Relaxed point defects in Ca4ZrTi3Ge4O20 (P-1)

Each is one defect in a periodic cell, named by the atoms that it adds and removes. Nearby atoms may have rearranged, and its site needn't be the most stable one. Unless it was free, the lattice is the bulk crystal's, which may come from another functional.

Te in place of one Ti atom (Ca12Ge12O60TeTi8Zr3, charge +2), loosely relaxed in r2SCAN:
96
Lattice="-6.3004 8.1065 -0.1263 7.1966 2.9324 7.4232 6.5007 5.0734 -7.2727" pbc="T T T"
Zr 6.466 5.104 -7.236
O -0.154 11.485 -6.197
Ge 0.974 10.163 -5.95
O 5.637 6.145 -5.763
Ti 5.025 7.885 -5.413
O 3.171 7.19 -5.13
O 4.368 9.579 -5.059
O 3.941 12.207 -4.871
O 1.796 10.338 -4.407
Ca 5.657 4.941 -3.806
O 1.323 5.635 -3.78
O 7.947 5.613 -3.7
Ti 3.595 10.616 -3.66
O 5.542 7.511 -3.528
Ca 1.21 8.205 -3.502
Ca 7.806 8.095 -3.428
O -1.228 10.916 -3.028
O 5.41 10.868 -2.933
O -3.374 9.047 -2.566
O 3.264 9.007 -2.477
Ge -2.306 7.658 -2.338
O 2.83 11.653 -2.3
O 4.043 14.031 -2.26
O 2.497 3.565 -2.25
O 3.694 5.955 -2.177
Ge 4.332 7.626 -2.236
Ge 11.031 7.553 -2.162
Ti 1.839 5.26 -1.895
Ti 2.155 13.362 -1.906
O -0.071 4.631 -1.611
O 6.577 4.627 -1.462
O 1.229 7 -1.545
O 7.9 6.993 -1.455
Ge -0.405 11.09 -1.484
O 6.993 12.665 -1.546
Ge 6.246 11.059 -1.392
O 0.722 9.768 -1.237
O 7.381 9.741 -1.15
O -1.55 7.785 -0.75
O 5.098 7.744 -0.662
O 11.74 7.724 -0.574
Ca 2.529 2.344 -0.315
Ca 2.89 10.452 -0.338
O -1.958 3.182 -0.103
Zr 0.402 8.042 -0.072
Ca 9.453 10.492 -0.076
O 4.759 3.117 0.017
O 5.114 11.222 -0.03
O 2.65 12.963 0.017
O 2.321 4.89 0.069
Zr 7.03 8.038 0.057
O 9.304 12.963 0.098
Ca 4.607 5.585 0.194
Ca -2.163 5.73 0.279
Ca 4.873 13.732 0.325
O -4.382 8.396 0.585
O 2.324 8.353 0.69
O 8.96 8.331 0.78
O 0.061 6.382 1.218
O 6.681 6.336 1.263
Ge 1.17 5.035 1.396
Ge 7.818 5.02 1.504
O -0.467 9.117 1.488
O 0.77 11.521 1.533
O 0.435 3.441 1.576
O 6.163 9.086 1.57
O 7.488 11.452 1.576
Ti -1.046 10.774 1.791
Ti 5.609 10.823 1.893
O 3.376 2.062 2.245
Ge -3.627 8.523 2.173
O 3.721 10.153 2.247
O 4.483 4.535 2.294
Ge 3.034 8.524 2.278
O 4.936 12.533 2.287
Ge 9.73 8.451 2.353
O 4.108 7.095 2.576
O 10.799 7.071 2.593
O 1.974 5.24 3.015
O 8.653 5.21 3.046
Ca -0.475 7.887 3.426
Ca 6.257 7.982 3.543
O 1.816 8.552 3.551
Ti 4.168 13.569 3.648
Te 3.779 5.502 3.695
O -0.553 10.559 3.711
O 6.118 10.466 3.813
Ca 1.738 11.226 3.833
O 5.584 5.764 4.376
O 3.454 3.908 4.814
O 3.078 6.469 5.098
O 4.187 8.945 5.142
Ti 2.309 8.339 5.47
O 1.729 9.996 5.772
Ge 6.391 5.969 5.994
O 7.499 4.622 6.172

Te in place of one Ti atom (Ca12Ge12O60TeTi8Zr3), relaxed in r2SCAN:
96
Lattice="-6.3004 8.1065 -0.1263 7.1966 2.9324 7.4232 6.5007 5.0734 -7.2727" pbc="T T T"
Zr 6.496 5.073 -7.255
O -0.151 11.513 -6.122
Ge 0.984 10.189 -5.914
O 5.596 6.121 -5.768
Ti 5.039 7.858 -5.451
O 3.152 7.191 -5.12
O 4.38 9.572 -5.056
O 3.953 12.206 -4.86
O 1.801 10.335 -4.366
Ca 5.658 4.927 -3.828
O 1.298 5.638 -3.765
O 7.95 5.59 -3.697
Ti 3.621 10.607 -3.665
O 5.567 7.509 -3.542
Ca 1.209 8.219 -3.48
Ca 7.839 8.095 -3.423
O -1.231 10.917 -3.073
O 5.413 10.894 -2.926
O -3.386 9.049 -2.575
O 3.289 9.004 -2.485
O 2.486 3.573 -2.254
Ge 4.355 7.62 -2.254
Ge -2.32 7.66 -2.346
O 9.87 8.852 -2.305
O 2.82 11.63 -2.297
O 3.715 5.953 -2.192
O 4.046 13.972 -2.231
Ge 11.006 7.516 -2.127
Ti 1.827 5.287 -1.857
Ti 2.164 13.342 -1.904
O 6.577 4.594 -1.464
O -0.034 4.692 -1.479
O 1.272 7.025 -1.538
O 7.856 6.956 -1.45
Ge -0.415 11.059 -1.523
O 6.94 12.722 -1.516
Ge 6.25 11.086 -1.388
O 0.719 9.736 -1.313
O 0.354 1.707 -1.169
O 7.358 9.749 -1.134
O -1.567 7.788 -0.764
O 5.102 7.751 -0.67
O 11.779 7.648 -0.558
Ca 2.518 2.358 -0.294
Ca 2.866 10.471 -0.333
O -1.96 3.166 -0.114
Ca 9.45 10.495 -0.07
O 4.743 3.032 -0.048
Zr 0.37 8.072 -0.05
O 5.104 11.222 -0.033
O 2.659 12.96 0.021
O 2.327 4.906 0.077
Zr 7.029 8.038 0.058
Ca 4.618 5.574 0.172
O 9.322 13.042 0.16
Ca -2.15 5.714 0.258
Ca 4.898 13.71 0.319
O -4.364 8.391 0.601
O 2.284 8.431 0.674
O 8.955 8.324 0.787
O 0.012 6.365 1.139
O 6.701 6.327 1.247
Ge 1.11 5.012 1.368
O 0.401 3.384 1.451
Ge 7.813 4.993 1.501
O -0.474 9.092 1.478
O 0.82 11.465 1.507
O 6.201 9.12 1.567
O 7.486 11.482 1.579
Ti -1.065 10.822 1.797
Ti 5.599 10.842 1.893
O 4.609 4.455 2.134
Ge -3.612 8.521 2.183
Ge 3.054 8.564 2.244
O 3.718 10.212 2.223
O 3.351 2.07 2.264
O 4.943 12.555 2.283
O 4.185 7.223 2.429
Ge 9.706 8.457 2.369
O 10.773 7.075 2.6
O 1.792 5.181 2.989
O 8.651 5.185 3.039
Ca -0.455 7.914 3.418
Ca 6.223 7.985 3.541
O 1.842 8.585 3.541
Te 3.781 5.503 3.692
O -0.585 10.531 3.721
Ti 10.443 5.472 3.777
O 6.114 10.49 3.811
Ca 1.713 11.204 3.846
O 5.783 5.828 4.396
O 4.212 8.937 5.124
O 2.944 6.552 5.247
Ti 2.327 8.291 5.464
O 1.735 10.022 5.784
Ge 6.457 5.995 6.02

Te in place of one Ti atom (Ca12Ge12O60TeTi8Zr3, charge +1, atomic moments summing to 0.9 μB), loosely relaxed in r2SCAN:
96
Lattice="-6.3004 8.1065 -0.1263 7.1966 2.9324 7.4232 6.5007 5.0734 -7.2727" pbc="T T T"
Zr 6.485 5.087 -7.248
O -0.149 11.502 -6.153
Ge 0.98 10.175 -5.933
O 5.616 6.13 -5.768
Ti 5.033 7.866 -5.435
O 3.162 7.19 -5.121
O 4.377 9.576 -5.056
O 3.95 12.207 -4.867
O 1.801 10.335 -4.387
Ca 5.66 4.927 -3.823
O 1.308 5.637 -3.77
O 7.949 5.599 -3.7
Ti 3.613 10.61 -3.665
O 5.556 7.509 -3.536
Ca 1.207 8.219 -3.484
Ca 7.826 8.09 -3.433
O -1.233 10.917 -3.05
O 5.414 10.885 -2.929
O -3.382 9.048 -2.569
O 3.28 9.007 -2.482
O 2.488 3.569 -2.253
Ge -2.315 7.661 -2.34
O 2.824 11.641 -2.3
O 3.704 5.954 -2.188
Ge 4.345 7.622 -2.247
O 4.047 13.999 -2.245
Ge 11.019 7.534 -2.144
Ti 1.833 5.279 -1.873
Ti 2.161 13.351 -1.907
O 6.576 4.609 -1.461
O -0.051 4.665 -1.535
O 1.252 7.015 -1.539
O 7.881 6.976 -1.455
Ge -0.413 11.074 -1.503
O 6.969 12.694 -1.526
Ge 6.248 11.073 -1.388
O 0.717 9.748 -1.282
O 7.371 9.746 -1.14
O -1.56 7.787 -0.756
O 5.1 7.744 -0.666
O 11.764 7.681 -0.566
Ca 2.519 2.355 -0.303
Ca 2.877 10.463 -0.337
O -1.961 3.171 -0.106
Zr 0.383 8.059 -0.058
Ca 9.448 10.497 -0.07
O 4.75 3.078 -0.013
O 5.108 11.221 -0.032
O 2.657 12.962 0.019
O 2.325 4.899 0.071
Zr 7.029 8.039 0.057
O 9.314 12.998 0.127
Ca 4.615 5.576 0.183
Ca -2.152 5.718 0.266
Ca 4.888 13.719 0.322
O -4.372 8.394 0.593
O 2.3 8.4 0.681
O 8.957 8.33 0.785
O 0.033 6.372 1.174
O 6.692 6.331 1.252
Ge 1.138 5.022 1.378
O 0.416 3.408 1.501
Ge 7.816 5.005 1.501
O -0.475 9.108 1.483
O 0.794 11.492 1.516
O 6.181 9.102 1.57
O 7.486 11.468 1.577
Ti -1.058 10.802 1.796
Ti 5.602 10.834 1.895
O 4.543 4.49 2.215
Ge -3.617 8.522 2.177
O 3.717 10.186 2.235
O 3.362 2.067 2.258
Ge 3.045 8.546 2.26
O 4.94 12.545 2.286
Ge 9.715 8.455 2.363
O 4.152 7.165 2.495
O 10.782 7.072 2.598
O 1.876 5.204 2.999
O 8.648 5.194 3.043
Ca -0.467 7.905 3.425
Ca 6.235 7.989 3.548
O 1.829 8.569 3.545
Te 3.777 5.507 3.691
O -0.568 10.544 3.717
Ti 4.15 13.575 3.651
O 6.116 10.48 3.814
Ca 1.729 11.208 3.836
O 5.681 5.801 4.393
O 3.413 3.843 4.893
O 4.202 8.941 5.131
O 3.016 6.515 5.173
Ti 2.321 8.311 5.465
O 1.738 10.005 5.779
Ge 6.425 5.983 6.011
O 7.527 4.632 6.215

Te in place of one Ti atom (Ca12Ge12O60TeTi8Zr3, charge +2), relaxed in HSE06:
96
Lattice="-6.3004 8.1065 -0.1263 7.1966 2.9324 7.4232 6.5007 5.0734 -7.2727" pbc="T T T"
Zr 6.462 5.11 -7.23
O -0.141 11.489 -6.202
Ge 0.976 10.164 -5.947
O 5.64 6.157 -5.767
Ti 5.025 7.887 -5.403
O 3.186 7.176 -5.123
O 4.368 9.578 -5.051
O 3.927 12.211 -4.87
O 1.806 10.323 -4.412
Ca 5.654 4.943 -3.813
O 1.325 5.638 -3.776
O 7.954 5.616 -3.696
Ti 3.596 10.619 -3.66
O 5.536 7.504 -3.525
Ca 1.213 8.201 -3.494
Ca 7.8 8.093 -3.411
O -1.244 10.927 -3.019
O 5.4 10.88 -2.923
O -3.361 9.04 -2.571
O 3.28 9.008 -2.479
O 2.492 3.566 -2.26
Ge -2.301 7.651 -2.338
O 2.833 11.655 -2.31
O 4.03 14.047 -2.258
O 3.674 5.967 -2.179
Ge 11.043 7.549 -2.169
Ge 4.332 7.62 -2.235
Ti 1.836 5.254 -1.899
Ti 2.156 13.362 -1.909
O -0.063 4.612 -1.624
O 7.008 12.647 -1.558
O 6.593 4.608 -1.477
O 1.224 6.987 -1.538
Ge -0.407 11.089 -1.489
O 7.898 6.98 -1.446
Ge 6.243 11.059 -1.392
O 0.708 9.763 -1.236
O 7.364 9.733 -1.147
O -1.532 7.766 -0.762
O 5.112 7.724 -0.672
O 11.754 7.713 -0.586
Ca 2.896 10.453 -0.351
Ca 2.534 2.344 -0.329
O -1.949 3.177 -0.094
Zr 0.407 8.038 -0.077
Ca 9.454 10.493 -0.079
O 4.769 3.12 0.013
O 5.122 11.224 -0.029
O 2.642 12.963 0.014
O 2.309 4.886 0.064
Zr 7.03 8.038 0.056
O 9.296 12.963 0.099
Ca 4.604 5.584 0.199
Ca -2.165 5.728 0.29
Ca 4.868 13.734 0.336
O -4.4 8.415 0.595
O 2.313 8.37 0.699
O 8.945 8.348 0.793
O 0.08 6.391 1.216
O 6.698 6.343 1.261
Ge 1.17 5.037 1.395
Ge 7.82 5.019 1.503
O -0.462 9.122 1.477
O 0.756 11.536 1.539
O 0.421 3.462 1.602
O 6.169 9.1 1.558
O 7.475 11.469 1.586
Ti -1.039 10.762 1.785
Ti 5.61 10.825 1.893
O 3.392 2.049 2.24
Ge -3.63 8.529 2.172
O 3.738 10.14 2.244
O 4.498 4.538 2.292
Ge 3.025 8.532 2.282
O 4.932 12.532 2.294
Ge 9.724 8.455 2.356
O 4.092 7.101 2.579
O 10.782 7.071 2.599
O 1.985 5.228 3.003
O 8.664 5.196 3.034
Ca -0.472 7.883 3.418
Ca 6.262 7.987 3.526
O 1.82 8.568 3.558
Ti 4.167 13.564 3.646
Te 3.781 5.504 3.695
O -0.555 10.547 3.7
O 6.113 10.465 3.807
Ca 1.735 11.228 3.841
O 5.578 5.78 4.389
O 3.475 3.907 4.81
O 3.066 6.468 5.101
O 4.171 8.958 5.145
Ti 2.301 8.351 5.475
O 1.722 9.99 5.784
Ge 6.389 5.966 5.999
O 7.485 4.617 6.177

Te in place of one Ti atom (Ca12Ge12O60TeTi8Zr3, charge +1, atomic moments summing to 0.9 μB), loosely relaxed in HSE06:
96
Lattice="-6.3004 8.1065 -0.1263 7.1966 2.9324 7.4232 6.5007 5.0734 -7.2727" pbc="T T T"
Zr 6.481 5.092 -7.244
O -0.135 11.503 -6.164
Ge 0.983 10.175 -5.931
O 5.623 6.141 -5.773
Ti 5.036 7.866 -5.423
O 3.178 7.179 -5.119
O 4.377 9.574 -5.049
O 3.935 12.209 -4.864
O 1.811 10.32 -4.396
Ca 5.655 4.932 -3.828
O 1.309 5.638 -3.769
O 7.955 5.603 -3.694
Ti 3.612 10.609 -3.665
O 5.553 7.505 -3.532
Ca 1.212 8.213 -3.478
Ca 7.823 8.088 -3.415
O -1.247 10.929 -3.039
O 5.404 10.894 -2.923
O -3.368 9.042 -2.578
O 3.297 9.004 -2.483
O 2.485 3.57 -2.261
Ge -2.307 7.658 -2.343
O 2.826 11.644 -2.309
O 3.684 5.963 -2.187
Ge 4.347 7.613 -2.244
O 4.037 14.01 -2.244
Ge 11.028 7.528 -2.144
Ti 1.827 5.275 -1.879
Ti 2.162 13.351 -1.907
O -0.045 4.646 -1.545
O 6.59 4.594 -1.47
O 1.244 7.003 -1.532
Ge -0.415 11.076 -1.506
O 6.986 12.673 -1.543
O 7.882 6.964 -1.444
Ge 6.245 11.071 -1.391
O 0.702 9.748 -1.275
O 7.358 9.742 -1.137
O -1.542 7.771 -0.768
O 5.115 7.729 -0.675
O 11.781 7.666 -0.576
Ca 2.523 2.352 -0.318
Ca 2.883 10.465 -0.35
O -1.949 3.171 -0.095
Zr 0.386 8.056 -0.063
Ca 9.457 10.488 -0.079
O 4.759 3.087 -0.012
O 5.117 11.228 -0.032
O 2.647 12.96 0.018
O 2.313 4.895 0.065
Zr 7.029 8.038 0.057
O 9.306 12.992 0.123
Ca 4.608 5.584 0.191
Ca -2.155 5.718 0.278
Ca 4.881 13.723 0.333
O -4.389 8.41 0.602
O 2.285 8.417 0.689
O 8.94 8.344 0.795
O 0.049 6.38 1.169
O 6.701 6.335 1.252
Ge 1.136 5.023 1.375
O 0.407 3.425 1.524
Ge 7.818 5.009 1.503
O -0.473 9.114 1.472
O 0.776 11.513 1.526
O 6.181 9.115 1.557
O 7.476 11.482 1.58
Ti -1.054 10.792 1.794
Ti 5.604 10.837 1.892
O 4.541 4.482 2.214
Ge -3.625 8.522 2.177
O 3.73 10.181 2.231
O 3.374 2.05 2.253
Ge 3.039 8.558 2.257
O 4.939 12.544 2.292
Ge 9.709 8.462 2.364
O 4.124 7.167 2.508
O 10.765 7.077 2.603
O 1.896 5.191 2.981
O 8.66 5.184 3.034
Ca -0.466 7.902 3.416
Ca 6.238 7.991 3.532
O 1.837 8.58 3.549
Te 3.785 5.499 3.699
O -0.573 10.533 3.708
Ti 4.15 13.576 3.65
O 6.112 10.478 3.805
Ca 1.727 11.212 3.846
O 5.668 5.815 4.41
O 3.434 3.839 4.886
O 4.188 8.956 5.133
O 3.019 6.523 5.172
Ti 2.317 8.322 5.467
O 1.734 9.998 5.79
Ge 6.423 5.978 6.017
O 7.516 4.627 6.223

Te in place of one Ti atom (Ca12Ge12O60TeTi8Zr3), loosely relaxed in HSE06:
96
Lattice="-6.3004 8.1065 -0.1263 7.1966 2.9324 7.4232 6.5007 5.0734 -7.2727" pbc="T T T"
Zr 6.493 5.078 -7.254
O -0.136 11.515 -6.131
Ge 0.988 10.19 -5.916
O 5.603 6.132 -5.774
Ti 5.042 7.857 -5.444
O 3.167 7.184 -5.117
O 4.379 9.572 -5.049
O 3.937 12.206 -4.857
O 1.81 10.318 -4.375
Ca 5.653 4.932 -3.834
O 1.3 5.638 -3.763
O 7.956 5.594 -3.69
Ti 3.62 10.605 -3.664
O 5.562 7.507 -3.54
Ca 1.214 8.214 -3.47
Ca 7.839 8.097 -3.411
O -1.244 10.93 -3.059
O 5.403 10.903 -2.919
O -3.37 9.045 -2.583
O 3.307 9 -2.486
O 2.484 3.573 -2.262
Ge 4.357 7.61 -2.25
Ge -2.313 7.658 -2.349
O 9.894 8.852 -2.32
O 2.82 11.632 -2.304
O 3.697 5.959 -2.19
O 4.035 13.983 -2.229
Ge 11.013 7.511 -2.126
Ti 1.821 5.286 -1.86
Ti 2.165 13.343 -1.904
O 6.589 4.578 -1.47
O -0.027 4.674 -1.486
O 1.266 7.013 -1.531
Ge -0.418 11.06 -1.521
O 6.953 12.705 -1.53
O 7.858 6.946 -1.441
Ge 6.249 11.086 -1.391
O 0.705 9.735 -1.304
O 0.341 1.704 -1.164
O 7.347 9.746 -1.133
O -1.549 7.774 -0.776
O 5.117 7.732 -0.677
O 11.795 7.636 -0.567
Ca 2.519 2.353 -0.307
Ca 2.874 10.472 -0.343
O -1.95 3.168 -0.104
Zr 0.375 8.067 -0.052
Ca 9.457 10.49 -0.083
O 4.749 3.04 -0.044
O 5.115 11.23 -0.033
O 2.65 12.958 0.02
O 2.316 4.897 0.07
Zr 7.028 8.039 0.057
Ca 4.609 5.58 0.189
O 9.316 13.038 0.154
Ca -2.15 5.715 0.267
Ca 4.893 13.715 0.327
O -4.383 8.405 0.611
O 2.271 8.447 0.683
O 8.937 8.341 0.798
O 0.027 6.369 1.134
O 6.713 6.331 1.247
Ge 1.11 5.011 1.364
O 0.39 3.399 1.465
Ge 7.815 4.994 1.504
O -0.472 9.097 1.468
O 0.808 11.482 1.517
O 6.2 9.131 1.554
O 7.476 11.498 1.582
Ti -1.062 10.819 1.799
Ti 5.6 10.844 1.892
O 4.605 4.441 2.135
Ge -3.62 8.521 2.184
Ge 3.05 8.573 2.243
O 3.731 10.206 2.219
O 3.365 2.052 2.261
O 4.945 12.556 2.288
O 4.161 7.224 2.444
Ge 9.7 8.467 2.37
O 10.756 7.081 2.606
O 1.814 5.168 2.968
O 8.663 5.176 3.031
Ca -0.454 7.91 3.409
Ca 6.22 7.984 3.528
O 1.847 8.597 3.543
Te 3.782 5.502 3.69
O -0.589 10.519 3.717
Ti 10.444 5.473 3.777
O 6.111 10.487 3.804
Ca 1.714 11.205 3.856
O 5.761 5.84 4.415
O 4.197 8.953 5.127
O 2.95 6.564 5.243
Ti 2.324 8.294 5.461
O 1.732 10.014 5.795
Ge 6.453 5.992 6.024
